Relaxed structures from a DFT study of an O vacancy holding one H in amorphous InGaZnO4 of low density (5.53 g/cm³)

They can include metastable forms and reference structures, such as a clean host or a free molecule. Learned potentials proposed many of the starting structures, and made any amorphous part.

A periodic cell (Ga24HIn24O95Zn24, charge +1), relaxed in HSE06:
168
Lattice="13.1285 0 0 0 13.1285 0 0 0 13.1285" pbc="T T T"
Ga 11.506 0.275 0.028
O 1.673 11.822 0.04
Zn 6.184 3.561 0.111
O 7.633 0.129 0.151
O 2.8 2.194 0.196
O 1.315 7.492 0.246
Zn 0.009 10.678 0.322
Zn 1.443 0.679 0.404
O 11.23 11.524 0.377
In 5.541 9.92 0.476
Ga 5.933 0.41 0.689
O 0.42 4.021 0.702
In 10.012 6.49 0.779
O 6.064 8.001 0.756
Zn 9.84 9.989 0.792
O 2.844 5.281 0.869
O 3.475 9.663 0.87
O 10.776 8.424 1.034
O 5.106 11.899 0.992
O 12.828 0.975 1.093
O 5.821 5.18 1.141
Zn 9.376 2.843 1.226
O 8.027 10.587 1.2
O 10.634 4.452 1.288
Zn 0.469 5.977 1.294
Ga 2.106 8.588 1.455
In 3.147 11.608 1.607
Zn 3.743 1.842 2.046
Zn 12.929 2.577 1.973
O 0.593 9.714 1.95
Ga 4.215 5.099 2.087
O 2.448 0.356 2.278
O 5.605 1.197 2.321
Zn 12.14 8.494 2.308
O 8.746 6.53 2.373
In 6.693 6.969 2.472
O 12.881 6.752 2.851
O 3.813 3.522 2.97
O 9.629 2.648 3.094
O 4.703 6.45 3.247
O 2.432 8.108 3.188
In 7.73 10.779 3.238
Zn 10.864 4.155 3.394
O 12.728 3.499 3.522
O 7.163 8.83 3.514
O 2.95 11.049 3.652
O 5.867 11.615 3.785
Ga 5.981 0.363 3.913
Zn 1.491 9.771 3.868
O 11.061 8.183 4.15
Zn 1.777 12.938 4.054
In 9.337 6.909 4.313
Ga 3.703 7.531 4.337
O 7.749 0.411 4.372
Ga 8.841 1.904 4.521
O 7.222 6.372 4.511
O 9.302 10.994 4.521
Ga 12.681 7.277 4.589
Ga 4.468 10.767 4.689
O 1.82 1.859 4.9
O 10.48 5.29 4.907
O 4.653 1.091 4.963
In 3.756 3.118 5.002
Ga 0.59 3.311 5.014
O 4.697 8.963 5.006
O 0.504 8.773 5.088
Zn 10.272 9.543 5.317
O 2.042 4.368 5.41
Ga 7.019 4.83 5.364
O 7.906 3.185 5.48
In 6.746 8.559 5.529
O 9.95 1.067 5.75
O 5.281 4.415 5.727
Zn 9.054 12.484 5.682
H 1.927 1.473 5.806
O 13.061 6.162 5.994
O 3.16 6.886 6.025
O 8.813 8.166 5.983
O 4.412 11.621 6.3
O 12.513 3.229 6.364
Ga 1.699 5.818 6.444
Ga 1.184 12.379 6.405
Ga 4.226 0.409 6.645
O 7.004 10.454 6.61
In 11.395 5.004 6.8
Zn 0.276 9.501 6.799
O 11.405 9.861 6.838
O 12.572 12.879 6.947
In 11.509 1.55 6.996
O 7.746 5.2 7.049
O 4.013 2.541 7.134
O 2.441 0.488 7.172
Ga 8.285 3.45 7.349
O 1.546 10.808 7.294
O 6.291 7.717 7.407
Ga 5.271 3.842 7.486
O 10.056 3.384 7.669
Ga 5.719 11.378 7.679
O 9.33 11.932 7.688
In 8.323 7.019 7.808
In 4.39 7.104 7.76
Zn 11.358 11.653 7.751
O 10.555 6.708 7.851
Ga 8.327 10.345 7.902
O 5.497 0.112 7.969
O 6.721 2.954 8.173
O 1.64 5.729 8.305
Zn 2.74 2.02 8.474
O 4.619 5.181 8.546
In 11.142 8.662 8.545
O 0.165 8.583 8.621
Zn 2.884 10.29 8.585
O 3.026 8.253 8.77
O 9.006 8.887 8.789
O 1.072 2.537 9.032
O 11.964 4.811 8.967
O 11.464 1.274 9.063
Ga 1.458 7.385 9.132
O 4.726 10.629 9.084
O 7.186 11.07 9.173
Zn 5.953 1.572 9.264
O 11.593 10.637 9.434
Zn 8.42 12.65 9.386
In 10.736 3.074 9.737
Ga 10.669 5.987 9.693
O 8.753 6.149 9.72
In 0.734 4.408 9.814
Zn 0.275 10.091 10.013
O 4.215 2.443 10.12
Zn 6.002 9.515 10.051
O 1.932 10.905 10.217
In 0.045 1.212 10.312
O 8.76 2.753 10.272
O 6.979 0.44 10.407
In 4.323 4.612 10.517
O 11.066 7.624 10.528
Zn 5.562 12.13 10.489
O 0.832 6.797 10.778
O 6.735 7.976 10.762
In 8.796 8.02 10.975
O 12.568 3.098 11.118
O 9.352 12.53 11.115
O 10.422 4.736 11.151
O 1.832 0.8 11.345
O 2.289 4.414 11.317
In 8.304 4.607 11.271
In 11 11.171 11.317
O 4.168 6.521 11.381
Ga 2.352 12.122 11.431
O 6.204 4.681 11.476
O 4.077 12.795 11.492
O 12.31 12.88 11.541
Ga 3.765 1.509 11.705
In 8.481 1.388 11.824
Ga 12.595 7.667 11.824
O 12.712 9.535 11.849
O 6.172 10.652 11.76
O 9.367 9.846 11.88
Zn 2.467 6.596 12.133
In 6.05 6.676 12.302
In 7.995 11.438 12.34
O 8.458 6.49 12.464
In 11.75 4.165 12.677
O 5.318 1.843 12.785
O 12.026 6.305 12.946
O 10.316 1.644 13
O 8.066 3.205 12.983
Ga 2.109 3.872 13.09
